Relaxed structures from a DFT study of Nb on Co's site at the basal ⟨a⟩ edge dislocation in Co (P63/mmc)

They can include metastable forms and reference structures, such as a clean host or a free molecule. Learned potentials proposed many of the starting structures, and made any amorphous part.

The defect in the dipole's cell (Co743Nb, net moment 1230 μB), relaxed in RPBE with the first 504 atoms held:
744
Lattice="39.1538 0 0 0.0682 24.4975 2.1788 0 0 8.7151" pbc="T T T"
Co 9.427 5.296 0.511
Co 12.111 5.293 0.528
Co 4.012 5.225 0.642
Co 6.728 5.303 0.561
Co 14.832 5.261 0.603
Co 38.115 0.956 0.746
Co 1.569 1.085 0.725
Co 4.181 1.202 0.7
Co 14.694 1.227 0.691
Co 6.795 1.272 0.68
Co 9.428 1.291 0.673
Co 12.07 1.279 0.676
Co 25.227 4.828 0.71
Co 27.77 4.785 0.712
Co 30.311 4.782 0.713
Co 32.853 4.818 0.712
Co 22.678 4.904 0.705
Co 35.397 4.888 0.71
Co 20.113 5.01 0.694
Co 37.952 4.985 0.704
Co 1.378 5.101 0.686
Co 17.511 5.135 0.667
Co 35.516 0.841 0.763
Co 5.88 9.446 0.857
Co 10.704 9.447 0.927
Co 8.297 9.457 0.914
Co 13.114 9.45 0.887
Co 8.098 3.301 1.234
Co 10.758 3.294 1.22
Co 2.815 3.167 1.345
Co 16.056 3.208 1.316
Co 5.452 3.277 1.287
Co 13.414 3.287 1.257
Co 31.605 2.765 1.446
Co 34.178 2.823 1.438
Co 36.756 2.914 1.421
Co 0.197 3.033 1.391
Co 18.688 3.068 1.37
Co 26.546 6.84 1.409
Co 29.05 6.818 1.407
Co 31.555 6.834 1.409
Co 24.046 6.899 1.417
Co 34.058 6.886 1.416
Co 21.556 6.989 1.432
Co 36.555 6.968 1.428
Co 39.034 7.077 1.449
Co 31.516 10.929 1.363
Co 33.972 10.98 1.388
Co 36.426 11.074 1.426
Co 36.335 15.195 1.408
Co 19.091 7.109 1.463
Co 2.326 7.209 1.496
Co 16.668 7.256 1.538
Co 38.873 11.199 1.466
Co 2.159 11.333 1.507
Co 16.831 11.371 1.524
Co 38.774 15.333 1.453
Co 2.073 15.455 1.482
Co 4.541 15.55 1.504
Co 7.018 15.61 1.521
Co 9.498 15.634 1.53
Co 11.977 15.621 1.527
Co 14.454 15.571 1.511
Co 4.726 7.351 1.606
Co 4.603 11.448 1.552
Co 7.053 11.51 1.598
Co 9.497 11.519 1.625
Co 11.937 11.513 1.614
Co 14.385 11.471 1.573
Co 7.105 7.394 1.748
Co 14.284 7.38 1.679
Co 9.499 7.357 1.81
Co 11.901 7.366 1.789
Co 8.084 5.301 2.708
Co 10.768 5.293 2.689
Co 13.466 5.29 2.739
Co 2.685 5.163 2.847
Co 16.184 5.202 2.819
Co 5.364 5.279 2.782
Co 24.104 8.946 2.848
Co 26.58 8.887 2.831
Co 29.059 8.865 2.824
Co 31.539 8.88 2.83
Co 34.017 8.931 2.846
Co 33.962 13.03 2.791
Co 36.408 13.135 2.837
Co 36.248 17.255 2.838
Co 36.815 0.895 2.934
Co 0.264 1.021 2.915
Co 2.875 1.147 2.892
Co 5.487 1.244 2.867
Co 16.001 1.18 2.883
Co 8.109 1.286 2.854
Co 10.75 1.288 2.852
Co 13.384 1.26 2.861
Co 26.499 4.802 2.89
Co 29.041 4.779 2.891
Co 31.582 4.795 2.891
Co 34.124 4.849 2.89
Co 23.953 4.862 2.887
Co 36.673 4.933 2.886
Co 0.084 5.042 2.875
Co 21.398 4.954 2.88
Co 18.818 5.07 2.862
Co 21.639 9.041 2.872
Co 36.488 9.019 2.867
Co 38.945 9.135 2.894
Co 19.189 9.169 2.905
Co 2.234 9.27 2.934
Co 38.848 13.268 2.879
Co 2.138 13.397 2.919
Co 38.682 17.392 2.898
Co 2 17.507 2.923
Co 4.494 17.596 2.936
Co 14.507 17.618 2.94
Co 6.996 17.656 2.944
Co 9.501 17.681 2.947
Co 12.005 17.668 2.946
Co 1.774 21.559 2.94
Co 4.356 21.657 2.92
Co 6.929 21.723 2.91
Co 12.077 21.736 2.91
Co 14.652 21.68 2.919
Co 9.502 21.751 2.907
Co 34.22 0.796 2.95
Co 16.754 9.315 2.956
Co 4.665 9.403 2.997
Co 14.325 9.43 3.032
Co 4.591 13.5 2.958
Co 14.402 13.522 2.971
Co 7.047 13.562 2.987
Co 9.499 13.581 2.998
Co 11.949 13.57 2.994
Co 35.703 21.3 3.024
Co 38.328 21.434 2.974
Co 9.501 9.449 3.107
Co 7.091 9.462 3.068
Co 11.908 9.45 3.091
Co 6.774 3.299 3.437
Co 9.428 3.297 3.399
Co 12.088 3.293 3.412
Co 1.503 3.099 3.549
Co 17.375 3.14 3.523
Co 4.133 3.23 3.496
Co 14.736 3.26 3.465
Co 32.892 2.789 3.622
Co 35.466 2.864 3.609
Co 38.051 2.971 3.586
Co 27.798 6.824 3.586
Co 30.302 6.821 3.586
Co 22.799 6.94 3.602
Co 25.295 6.865 3.591
Co 32.807 6.855 3.591
Co 35.308 6.923 3.6
Co 20.319 7.046 3.622
Co 37.798 7.02 3.615
Co 1.109 7.141 3.646
Co 32.744 10.949 3.552
Co 35.2 11.022 3.585
Co 37.65 11.134 3.625
Co 35.12 15.127 3.555
Co 37.553 15.265 3.612
Co 0.845 15.397 3.647
Co 3.142 19.59 3.646
Co 5.689 19.667 3.643
Co 8.231 19.712 3.642
Co 10.772 19.718 3.642
Co 13.314 19.685 3.644
Co 36.955 23.383 3.635
Co 0.411 23.512 3.613
Co 3.012 23.633 3.595
Co 5.606 23.722 3.579
Co 13.402 23.739 3.573
Co 15.998 23.662 3.589
Co 8.2 23.768 3.565
Co 10.802 23.773 3.561
Co 17.873 7.18 3.671
Co 3.531 7.281 3.721
Co 0.939 11.266 3.665
Co 18.051 11.304 3.68
Co 3.38 11.396 3.708
Co 15.61 11.429 3.727
Co 3.305 15.506 3.672
Co 15.69 15.533 3.68
Co 5.779 15.585 3.692
Co 8.258 15.627 3.706
Co 10.738 15.632 3.709
Co 13.216 15.601 3.699
Co 37.147 19.369 3.677
Co 0.583 19.487 3.654
Co 34.343 23.275 3.661
Co 15.473 7.331 3.782
Co 5.828 11.487 3.755
Co 8.277 11.519 3.794
Co 10.717 11.517 3.803
Co 13.16 11.499 3.775
Co 5.916 7.396 3.861
Co 13.095 7.382 3.925
Co 8.299 7.373 3.97
Co 10.701 7.354 3.988
Co 6.728 5.302 4.919
Co 9.427 5.296 4.868
Co 12.111 5.294 4.886
Co 14.694 1.227 5.049
Co 6.795 1.272 5.037
Co 9.428 1.291 5.031
Co 12.07 1.279 5.034
Co 1.378 5.101 5.043
Co 17.511 5.135 5.024
Co 4.011 5.226 4.999
Co 14.831 5.261 4.96
Co 25.342 8.911 5.017
Co 27.82 8.871 5.004
Co 30.299 8.868 5.004
Co 32.779 8.901 5.016
Co 22.87 8.989 5.038
Co 35.254 8.971 5.035
Co 35.186 13.076 4.993
Co 37.628 13.2 5.037
Co 35.048 17.182 4.961
Co 35.516 0.841 5.121
Co 38.115 0.956 5.104
Co 1.569 1.085 5.083
Co 4.181 1.202 5.058
Co 25.227 4.828 5.067
Co 27.77 4.785 5.07
Co 30.311 4.782 5.07
Co 32.853 4.818 5.07
Co 22.678 4.904 5.063
Co 35.397 4.888 5.068
Co 20.113 5.01 5.052
Co 37.952 4.985 5.061
Co 20.412 9.102 5.065
Co 37.719 9.074 5.058
Co 1.014 9.201 5.09
Co 17.97 9.241 5.106
Co 3.45 9.34 5.14
Co 0.915 13.334 5.078
Co 3.363 13.453 5.117
Co 15.628 13.481 5.131
Co 37.459 17.326 5.054
Co 0.76 17.452 5.092
Co 3.245 17.555 5.109
Co 5.744 17.63 5.119
Co 13.257 17.647 5.123
Co 8.248 17.673 5.125
Co 10.753 17.679 5.126
Co 0.477 21.499 5.134
Co 3.067 21.612 5.108
Co 5.642 21.695 5.093
Co 8.215 21.742 5.087
Co 10.789 21.749 5.087
Co 13.364 21.713 5.092
Co 5.88 9.446 5.214
Co 15.539 9.382 5.171
Co 13.114 9.45 5.245
Co 5.819 13.536 5.153
Co 8.274 13.576 5.174
Co 10.724 13.579 5.176
Co 13.175 13.552 5.164
Co 37.018 21.367 5.176
Co 10.704 9.447 5.285
Co 8.297 9.457 5.272
Co 5.452 3.278 5.645
Co 8.099 3.301 5.591
Co 10.759 3.294 5.577
Co 13.414 3.287 5.615
Co 0.197 3.033 5.748
Co 18.688 3.068 5.727
Co 2.815 3.167 5.703
Co 16.056 3.208 5.674
Co 31.516 10.929 5.72
Co 33.972 10.98 5.746
Co 6.902 23.75 5.75
Co 9.5 23.775 5.739
Co 12.103 23.761 5.744
Co 31.605 2.765 5.803
Co 34.178 2.823 5.795
Co 36.756 2.914 5.778
Co 26.546 6.84 5.767
Co 29.05 6.818 5.765
Co 31.555 6.834 5.767
Co 24.046 6.899 5.774
Co 34.058 6.886 5.774
Co 21.556 6.989 5.789
Co 36.555 6.968 5.786
Co 19.091 7.109 5.82
Co 39.034 7.077 5.806
Co 36.426 11.074 5.784
Co 38.873 11.199 5.823
Co 36.335 15.195 5.766
Co 38.774 15.333 5.81
Co 2.073 15.455 5.839
Co 38.447 19.429 5.842
Co 1.865 19.542 5.828
Co 4.416 19.633 5.823
Co 6.96 19.694 5.821
Co 9.501 19.72 5.82
Co 12.043 19.706 5.822
Co 14.587 19.655 5.824
Co 35.649 23.324 5.827
Co 38.261 23.447 5.803
Co 1.712 23.575 5.783
Co 4.309 23.683 5.766
Co 14.7 23.706 5.76
Co 2.326 7.209 5.854
Co 16.668 7.256 5.895
Co 2.159 11.333 5.865
Co 4.603 11.448 5.91
Co 16.831 11.371 5.882
Co 14.385 11.471 5.93
Co 4.541 15.55 5.861
Co 7.018 15.61 5.879
Co 9.498 15.634 5.888
Co 11.977 15.621 5.884
Co 14.454 15.571 5.869
Co 35.831 19.305 5.878
Co 4.726 7.352 5.964
Co 14.284 7.38 6.036
Co 7.053 11.51 5.956
Co 9.497 11.519 5.982
Co 11.937 11.513 5.972
Co 7.105 7.393 6.106
Co 11.901 7.366 6.147
Co 9.498 7.357 6.167
Co 10.768 5.293 7.047
Co 5.364 5.28 7.14
Co 8.084 5.301 7.065
Co 13.467 5.29 7.097
Co 33.962 13.03 7.148
Co 2.875 1.147 7.249
Co 5.487 1.244 7.225
Co 16.001 1.18 7.24
Co 8.109 1.286 7.211
Co 10.75 1.288 7.21
Co 13.385 1.26 7.218
Co 26.499 4.802 7.247
Co 29.041 4.779 7.249
Co 31.582 4.795 7.249
Co 34.124 4.849 7.248
Co 23.953 4.862 7.244
Co 36.673 4.933 7.244
Co 0.084 5.042 7.233
Co 21.398 4.954 7.237
Co 18.818 5.07 7.22
Co 2.685 5.163 7.205
Co 16.184 5.202 7.176
Co 24.104 8.946 7.205
Co 26.58 8.887 7.188
Co 29.059 8.865 7.181
Co 31.539 8.88 7.188
Co 34.017 8.931 7.204
Co 21.639 9.041 7.229
Co 36.488 9.019 7.225
Co 36.408 13.135 7.194
Co 38.848 13.268 7.237
Co 36.248 17.255 7.195
Co 34.22 0.796 7.308
Co 36.815 0.895 7.292
Co 0.264 1.021 7.273
Co 38.945 9.135 7.252
Co 19.189 9.169 7.262
Co 2.234 9.27 7.291
Co 16.754 9.314 7.314
Co 2.138 13.397 7.276
Co 4.591 13.5 7.315
Co 14.402 13.522 7.328
Co 7.047 13.562 7.345
Co 38.682 17.392 7.256
Co 2 17.507 7.28
Co 4.494 17.596 7.293
Co 14.507 17.618 7.297
Co 6.996 17.656 7.302
Co 9.501 17.681 7.305
Co 12.005 17.668 7.304
Co 38.328 21.434 7.332
Co 1.774 21.558 7.298
Co 4.356 21.658 7.278
Co 6.929 21.723 7.268
Co 12.077 21.736 7.267
Co 14.652 21.68 7.276
Co 9.502 21.751 7.265
Co 4.665 9.403 7.354
Co 14.325 9.43 7.389
Co 7.091 9.461 7.426
Co 11.908 9.45 7.449
Co 9.499 13.581 7.356
Co 11.949 13.57 7.351
Co 35.703 21.3 7.382
Co 9.501 9.449 7.464
Co 6.773 3.299 7.794
Co 9.428 3.296 7.756
Co 12.088 3.293 7.769
Co 14.736 3.26 7.823
Co 38.051 2.971 7.944
Co 1.503 3.099 7.906
Co 17.375 3.14 7.881
Co 4.133 3.23 7.853
Co 27.798 6.824 7.944
Co 30.302 6.821 7.944
Co 25.295 6.865 7.948
Co 32.807 6.855 7.948
Co 32.744 10.949 7.909
Co 35.2 11.022 7.943
Co 35.12 15.127 7.912
Co 5.605 23.722 7.937
Co 13.402 23.739 7.93
Co 15.998 23.662 7.947
Co 8.2 23.768 7.922
Co 10.802 23.773 7.919
Co 32.892 2.789 7.979
Co 35.466 2.864 7.967
Co 22.799 6.94 7.959
Co 35.308 6.923 7.958
Co 20.319 7.046 7.98
Co 37.798 7.02 7.973
Co 1.109 7.141 8.003
Co 17.873 7.18 8.028
Co 37.65 11.134 7.982
Co 0.939 11.266 8.022
Co 18.051 11.304 8.037
Co 37.553 15.265 7.969
Co 0.845 15.397 8.005
Co 3.305 15.506 8.03
Co 15.69 15.532 8.037
Co 5.779 15.585 8.049
Co 37.147 19.368 8.035
Co 0.583 19.487 8.012
Co 3.142 19.59 8.003
Co 5.689 19.667 8
Co 8.231 19.712 7.999
Co 10.772 19.718 8
Co 13.314 19.685 8.001
Co 34.343 23.275 8.018
Co 36.955 23.383 7.993
Co 0.411 23.512 7.971
Co 3.012 23.633 7.953
Co 3.531 7.281 8.078
Co 15.473 7.33 8.139
Co 3.38 11.396 8.066
Co 15.61 11.429 8.085
Co 5.828 11.487 8.112
Co 13.16 11.5 8.132
Co 8.258 15.627 8.063
Co 10.738 15.632 8.067
Co 13.216 15.601 8.056
Co 5.916 7.397 8.218
Co 8.276 11.519 8.152
Co 10.717 11.517 8.16
Co 8.298 7.372 8.327
Co 10.701 7.354 8.346
Co 13.095 7.382 8.282
Co 35.186 13.076 9.35
Co 35.048 17.182 9.318
Co 25.342 8.911 9.374
Co 27.82 8.871 9.362
Co 30.299 8.868 9.361
Co 32.779 8.901 9.373
Co 22.87 8.989 9.395
Co 35.254 8.971 9.392
Co 20.412 9.102 9.423
Co 37.719 9.074 9.416
Co 1.014 9.201 9.448
Co 37.628 13.2 9.395
Co 0.915 13.334 9.435
Co 37.459 17.326 9.411
Co 0.76 17.452 9.449
Co 5.642 21.695 9.45
Co 8.215 21.742 9.444
Co 10.789 21.749 9.444
Co 13.364 21.713 9.449
Co 17.97 9.241 9.464
Co 3.45 9.34 9.498
Co 15.539 9.382 9.529
Co 3.363 13.453 9.475
Co 5.819 13.536 9.511
Co 15.628 13.481 9.489
Co 8.274 13.576 9.531
Co 10.724 13.579 9.534
Co 13.175 13.551 9.521
Co 3.245 17.555 9.466
Co 5.744 17.63 9.477
Co 13.257 17.647 9.48
Co 8.248 17.673 9.482
Co 10.753 17.679 9.484
Co 37.018 21.367 9.533
Co 0.477 21.499 9.492
Co 3.066 21.612 9.465
Co 1.712 23.575 10.14
Co 4.309 23.683 10.124
Co 6.902 23.75 10.108
Co 14.7 23.706 10.117
Co 9.5 23.776 10.097
Co 12.103 23.761 10.102
Co 35.831 19.305 10.236
Co 38.447 19.429 10.2
Co 1.865 19.542 10.185
Co 4.416 19.632 10.18
Co 6.96 19.694 10.178
Co 9.501 19.72 10.178
Co 12.043 19.706 10.179
Co 14.587 19.655 10.181
Co 35.649 23.324 10.184
Co 38.261 23.447 10.16
Co 19.924 0.987 0.742
Co 17.308 1.121 0.717
Co 27.729 0.741 0.797
Co 30.33 0.73 0.793
Co 25.127 0.772 0.779
Co 32.925 0.764 0.779
Co 22.529 0.869 0.764
Co 23.882 2.839 1.433
Co 26.455 2.774 1.445
Co 29.033 2.752 1.448
Co 21.294 2.941 1.408
Co 26.616 10.933 1.364
Co 29.066 10.917 1.357
Co 24.16 10.992 1.391
Co 21.71 11.095 1.433
Co 21.815 15.221 1.414
Co 19.269 11.234 1.478
Co 19.377 15.365 1.458
Co 16.923 15.484 1.488
Co 29.08 17.143 2.55
Co 26.683 17.108 2.59
Co 31.478 17.11 2.588
Co 26.629 12.981 2.749
Co 29.07 12.98 2.728
Co 31.512 12.981 2.748
Co 24.283 17.048 2.736
Co 33.857 17.119 2.713
Co 24.179 13.034 2.795
Co 21.732 13.153 2.838
Co 21.911 17.292 2.841
Co 21.227 0.922 2.929
Co 18.616 1.056 2.908
Co 19.296 13.301 2.886
Co 16.853 13.429 2.931
Co 19.471 17.421 2.9
Co 16.999 17.535 2.925
Co 17.231 21.589 2.934
Co 26.424 0.747 2.97
Co 29.03 0.727 2.974
Co 31.629 0.741 2.965
Co 23.831 0.812 2.952
Co 22.482 21.306 3.017
Co 19.83 21.467 2.966
Co 27.749 21.208 3.124
Co 30.423 21.203 3.122
Co 33.069 21.208 3.078
Co 25.111 21.258 3.136
Co 27.873 15.047 3.434
Co 30.279 15.043 3.436
Co 27.842 10.92 3.537
Co 30.29 10.92 3.536
Co 25.462 15.039 3.486
Co 32.692 15.041 3.483
Co 25.169 2.803 3.619
Co 27.744 2.756 3.625
Co 30.32 2.754 3.626
Co 22.59 2.883 3.6
Co 19.995 3.001 3.569
Co 22.933 11.038 3.591
Co 25.388 10.957 3.554
Co 20.488 11.162 3.635
Co 23.017 15.123 3.566
Co 20.596 15.297 3.616
Co 15.858 19.616 3.646
Co 21.212 23.406 3.628
Co 18.598 23.547 3.606
Co 18.151 15.428 3.653
Co 34.496 19.244 3.731
Co 20.995 19.398 3.672
Co 18.412 19.518 3.652
Co 26.466 23.241 3.68
Co 29.099 23.21 3.685
Co 31.732 23.221 3.679
Co 23.821 23.3 3.661
Co 23.634 19.231 3.775
Co 31.782 19.195 3.811
Co 26.477 19.201 3.878
Co 29.112 19.203 3.857
Co 27.879 17.136 4.733
Co 30.283 17.132 4.738
Co 25.483 17.125 4.809
Co 32.669 17.099 4.82
Co 27.851 12.979 4.912
Co 30.29 12.978 4.913
Co 32.737 12.998 4.947
Co 25.403 13.003 4.95
Co 22.955 13.09 5
Co 20.515 13.228 5.041
Co 23.098 17.179 4.975
Co 30.332 0.73 5.149
Co 25.128 0.776 5.137
Co 32.926 0.764 5.136
Co 22.527 0.864 5.119
Co 19.921 0.99 5.097
Co 17.307 1.122 5.074
Co 18.076 13.368 5.087
Co 20.692 17.354 5.057
Co 18.237 17.482 5.094
Co 15.754 17.579 5.112
Co 18.524 21.532 5.126
Co 15.939 21.64 5.103
Co 27.729 0.734 5.153
Co 34.388 21.244 5.229
Co 21.135 21.399 5.163
Co 23.776 21.249 5.253
Co 26.439 21.214 5.316
Co 29.099 21.21 5.305
Co 31.751 21.199 5.282
Co 26.667 15.037 5.626
Co 31.483 15.036 5.634
Co 29.074 15.05 5.609
Co 26.616 10.933 5.721
Co 29.066 10.918 5.714
Co 24.161 10.99 5.748
Co 24.246 15.086 5.697
Co 33.905 15.071 5.697
Co 23.881 2.838 5.79
Co 26.457 2.774 5.801
Co 29.033 2.752 5.804
Co 21.294 2.941 5.765
Co 21.71 11.097 5.792
Co 19.269 11.233 5.836
Co 21.809 15.212 5.775
Co 19.375 15.363 5.816
Co 16.922 15.484 5.846
Co 19.694 19.461 5.837
Co 17.132 19.57 5.827
Co 25.139 23.243 5.846
Co 22.517 23.35 5.819
Co 19.902 23.481 5.794
Co 17.296 23.609 5.776
Co 22.284 19.325 5.865
Co 27.78 23.222 5.861
Co 30.419 23.214 5.861
Co 33.04 23.242 5.85
Co 25.048 19.225 5.961
Co 27.791 19.202 6.023
Co 30.444 19.2 6.019
Co 33.14 19.204 5.951
Co 26.678 17.104 6.931
Co 29.078 17.146 6.908
Co 31.478 17.111 6.945
Co 26.633 12.982 7.104
Co 29.071 12.98 7.087
Co 31.512 12.981 7.105
Co 24.302 17.145 7.073
Co 33.856 17.119 7.071
Co 24.174 13.035 7.151
Co 21.733 13.157 7.2
Co 19.296 13.3 7.243
Co 21.905 17.279 7.202
Co 26.426 0.746 7.323
Co 29.034 0.733 7.33
Co 31.631 0.744 7.323
Co 23.829 0.81 7.306
Co 21.224 0.929 7.286
Co 18.615 1.058 7.266
Co 16.853 13.429 7.289
Co 19.471 17.422 7.258
Co 16.998 17.534 7.283
Co 19.822 21.472 7.321
Co 17.229 21.59 7.291
Co 33.07 21.209 7.435
Co 22.432 21.336 7.368
Co 25.109 21.195 7.488
Co 27.782 21.209 7.479
Co 30.429 21.207 7.477
Co 25.456 15.018 7.824
Co 30.278 15.044 7.792
Co 32.692 15.041 7.841
Co 27.87 15.052 7.795
Co 19.994 3.003 7.928
Co 27.842 10.92 7.895
Co 30.291 10.919 7.894
Co 22.934 11.037 7.948
Co 25.389 10.956 7.91
Co 23.032 15.149 7.914
Co 25.169 2.8 7.976
Co 27.744 2.756 7.982
Co 30.32 2.755 7.984
Co 22.591 2.884 7.958
Co 20.488 11.162 7.992
Co 20.597 15.293 7.977
Co 18.152 15.427 8.011
Co 23.584 19.265 8.024
Co 20.982 19.4 8.026
Co 18.41 19.518 8.01
Co 15.858 19.616 8.004
Co 26.456 23.232 8.025
Co 29.097 23.215 8.043
Co 31.732 23.223 8.037
Co 23.83 23.299 8.002
Co 21.208 23.416 7.987
Co 18.597 23.549 7.964
Co 26.484 19.183 8.134
Co 34.496 19.244 8.088
Co 29.115 19.212 8.207
Co 31.783 19.196 8.169
Co 30.28 17.13 9.093
Co 27.871 17.161 9.098
Co 25.502 17.012 9.155
Co 32.666 17.1 9.178
Co 25.406 12.997 9.306
Co 27.852 12.978 9.269
Co 30.291 12.979 9.27
Co 32.737 12.998 9.304
Co 23.113 17.203 9.324
Co 22.952 13.09 9.352
Co 20.515 13.23 9.4
Co 18.076 13.368 9.445
Co 20.697 17.356 9.414
Co 18.239 17.482 9.451
Co 15.754 17.579 9.469
Co 21.124 21.407 9.524
Co 18.523 21.533 9.484
Co 15.938 21.64 9.461
Co 31.752 21.2 9.64
Co 34.388 21.244 9.586
Co 23.719 21.322 9.559
Co 26.494 21.262 9.624
Co 29.109 21.219 9.665
Co 26.67 15.032 9.995
Co 31.483 15.036 9.991
Co 29.074 15.052 9.963
Co 24.24 15.063 10.051
Co 33.904 15.072 10.054
Co 17.295 23.61 10.134
Co 22.261 19.333 10.221
Co 19.692 19.461 10.195
Co 17.13 19.57 10.185
Co 25.141 23.237 10.21
Co 27.79 23.239 10.227
Co 30.422 23.219 10.22
Co 33.041 23.242 10.208
Co 22.507 23.366 10.187
Co 19.899 23.484 10.153
Nb 25.039 19.243 10.296
Co 33.145 19.204 10.308
Co 27.84 19.212 10.391
Co 30.447 19.199 10.376
